Relaxed structures: Cu(111) on HfO2(210) (polar orthorhombic hafnia structure)

The metal film is strained to fit the substrate, and the learned potential PET-MAD placed it. DFT then relaxed the substrate's upper half and the film's two nearest planes, with the rest of the film rigid.

The substrate's slab alone (32 Hf and 64 O atoms), relaxed in r2SCAN+rVV10:
96
Lattice="0 5.0449 0 -22.6341 0 0 0 0 27.7727" pbc="T T F"
O -12.435 0.884 5.508
O -1.118 0.884 5.508
O -18.234 1.157 5.5
O -6.917 1.157 5.5
Hf -16.693 0.134 6.146
Hf -5.376 0.134 6.146
O -15.107 1.349 6.277
O -3.789 1.349 6.277
Hf -22.422 2.067 6.302
Hf -11.105 2.067 6.302
O -20.806 0.938 6.467
O -9.489 0.938 6.467
O -14.992 3.916 6.505
O -3.675 3.916 6.505
O -20.796 3.449 6.583
O -9.479 3.449 6.583
Hf -19.159 2.287 6.874
Hf -7.842 2.287 6.874
O -17.449 3.438 6.861
O -6.132 3.438 6.861
Hf -13.508 0.112 7.008
Hf -2.191 0.112 7.008
O -12.268 3.43 7.223
O -0.951 3.43 7.223
Hf -15.618 2.605 7.928
Hf -4.301 2.605 7.928
O -16.953 0.897 7.959
O -5.636 0.897 7.959
O -11.587 0.979 8.012
O -0.269 0.979 8.012
Hf -21.048 4.888 8.193
Hf -9.731 4.888 8.193
O -19.462 1.214 8.583
O -8.145 1.214 8.583
O -14.121 1.268 8.686
O -2.804 1.268 8.686
O -19.382 3.75 8.79
O -8.065 3.75 8.79
O -14.081 3.77 8.994
O -2.764 3.77 8.994
Hf -12.394 2.526 9.221
Hf -1.077 2.526 9.221
O -21.829 3.243 9.258
O -10.512 3.243 9.258
Hf -17.895 0.004 9.523
Hf -6.578 0.004 9.523
O -16.786 3.215 9.529
O -5.469 3.215 9.529
O -21.295 0.719 10.227
O -9.978 0.719 10.227
Hf -20.141 2.461 10.269
Hf -8.824 2.461 10.269
Hf -14.255 0.076 10.544
Hf -2.938 0.076 10.544
O -16.172 0.732 10.54
O -4.855 0.732 10.54
O -12.593 1.29 10.828
O -1.276 1.29 10.828
O -18.631 1.208 11.026
O -7.314 1.208 11.026
O -12.571 3.833 11.115
O -1.254 3.833 11.115
O -18.556 3.716 11.227
O -7.239 3.716 11.227
Hf -16.948 2.382 11.606
Hf -5.631 2.382 11.606
O -21.064 3.425 11.828
O -9.746 3.425 11.828
O -15.096 3.546 11.771
O -3.779 3.546 11.771
Hf -22.388 0.096 11.896
Hf -11.071 0.096 11.896
O -14.431 0.966 12.557
O -3.114 0.966 12.557
Hf -13.189 2.673 12.795
Hf -1.872 2.673 12.795
O -20.567 0.923 12.906
O -9.25 0.923 12.906
Hf -18.841 4.81 12.918
Hf -7.524 4.81 12.918
O -17.217 0.946 13.217
O -5.9 0.946 13.217
O -11.709 1.417 13.306
O -0.392 1.417 13.306
O -17.191 3.48 13.33
O -5.874 3.48 13.33
O -11.574 3.894 13.53
O -0.257 3.894 13.53
Hf -15.583 4.628 13.467
Hf -4.266 4.628 13.467
Hf -21.313 2.667 13.642
Hf -9.996 2.667 13.642
O -14.25 3.461 14.286
O -2.933 3.461 14.286
O -19.778 3.691 14.293
O -8.461 3.691 14.293

The strained film alone (80 Cu atoms), relaxed in r2SCAN+rVV10:
80
Lattice="0 5.0449 0 -22.6341 0 0 0 0 27.7727" pbc="T T F"
Cu -20.649 0.582 16.68
Cu -16.122 0.582 16.68
Cu -11.596 0.582 16.68
Cu -7.069 0.582 16.68
Cu -2.542 0.582 16.68
Cu -18.386 1.844 16.68
Cu -13.859 1.844 16.68
Cu -9.332 1.844 16.68
Cu -4.805 1.844 16.68
Cu -0.278 1.844 16.68
Cu -20.649 3.105 16.68
Cu -16.122 3.105 16.68
Cu -11.596 3.105 16.68
Cu -7.069 3.105 16.68
Cu -2.542 3.105 16.68
Cu -18.386 4.366 16.68
Cu -13.859 4.366 16.68
Cu -9.332 4.366 16.68
Cu -4.805 4.366 16.68
Cu -0.278 4.366 16.68
Cu -19.186 0.582 18.679
Cu -14.659 0.582 18.679
Cu -10.133 0.582 18.679
Cu -5.606 0.582 18.679
Cu -1.079 0.582 18.679
Cu -21.45 1.844 18.679
Cu -16.923 1.844 18.679
Cu -12.396 1.844 18.679
Cu -7.869 1.844 18.679
Cu -3.342 1.844 18.679
Cu -19.186 3.105 18.679
Cu -14.659 3.105 18.679
Cu -10.133 3.105 18.679
Cu -5.606 3.105 18.679
Cu -1.079 3.105 18.679
Cu -21.45 4.366 18.679
Cu -16.923 4.366 18.679
Cu -12.396 4.366 18.679
Cu -7.869 4.366 18.679
Cu -3.342 4.366 18.679
Cu -22.265 0.582 20.685
Cu -17.738 0.582 20.685
Cu -13.211 0.582 20.685
Cu -8.684 0.582 20.685
Cu -4.157 0.582 20.685
Cu -20.001 1.843 20.685
Cu -15.474 1.843 20.685
Cu -10.948 1.843 20.685
Cu -6.421 1.843 20.685
Cu -1.894 1.843 20.685
Cu -22.265 3.104 20.685
Cu -17.738 3.104 20.685
Cu -13.211 3.104 20.685
Cu -8.684 3.104 20.685
Cu -4.157 3.104 20.685
Cu -20.001 4.366 20.685
Cu -15.474 4.366 20.685
Cu -10.948 4.366 20.685
Cu -6.421 4.366 20.685
Cu -1.894 4.366 20.685
Cu -20.756 0.582 22.741
Cu -16.229 0.582 22.741
Cu -11.702 0.582 22.741
Cu -7.175 0.582 22.741
Cu -2.648 0.582 22.741
Cu -18.492 1.843 22.741
Cu -13.965 1.843 22.741
Cu -9.439 1.843 22.741
Cu -4.912 1.843 22.741
Cu -0.385 1.843 22.741
Cu -20.756 3.104 22.741
Cu -16.229 3.104 22.741
Cu -11.702 3.104 22.741
Cu -7.175 3.104 22.741
Cu -2.648 3.104 22.741
Cu -18.492 4.366 22.741
Cu -13.965 4.366 22.741
Cu -9.439 4.366 22.741
Cu -4.912 4.366 22.741
Cu -0.385 4.366 22.741
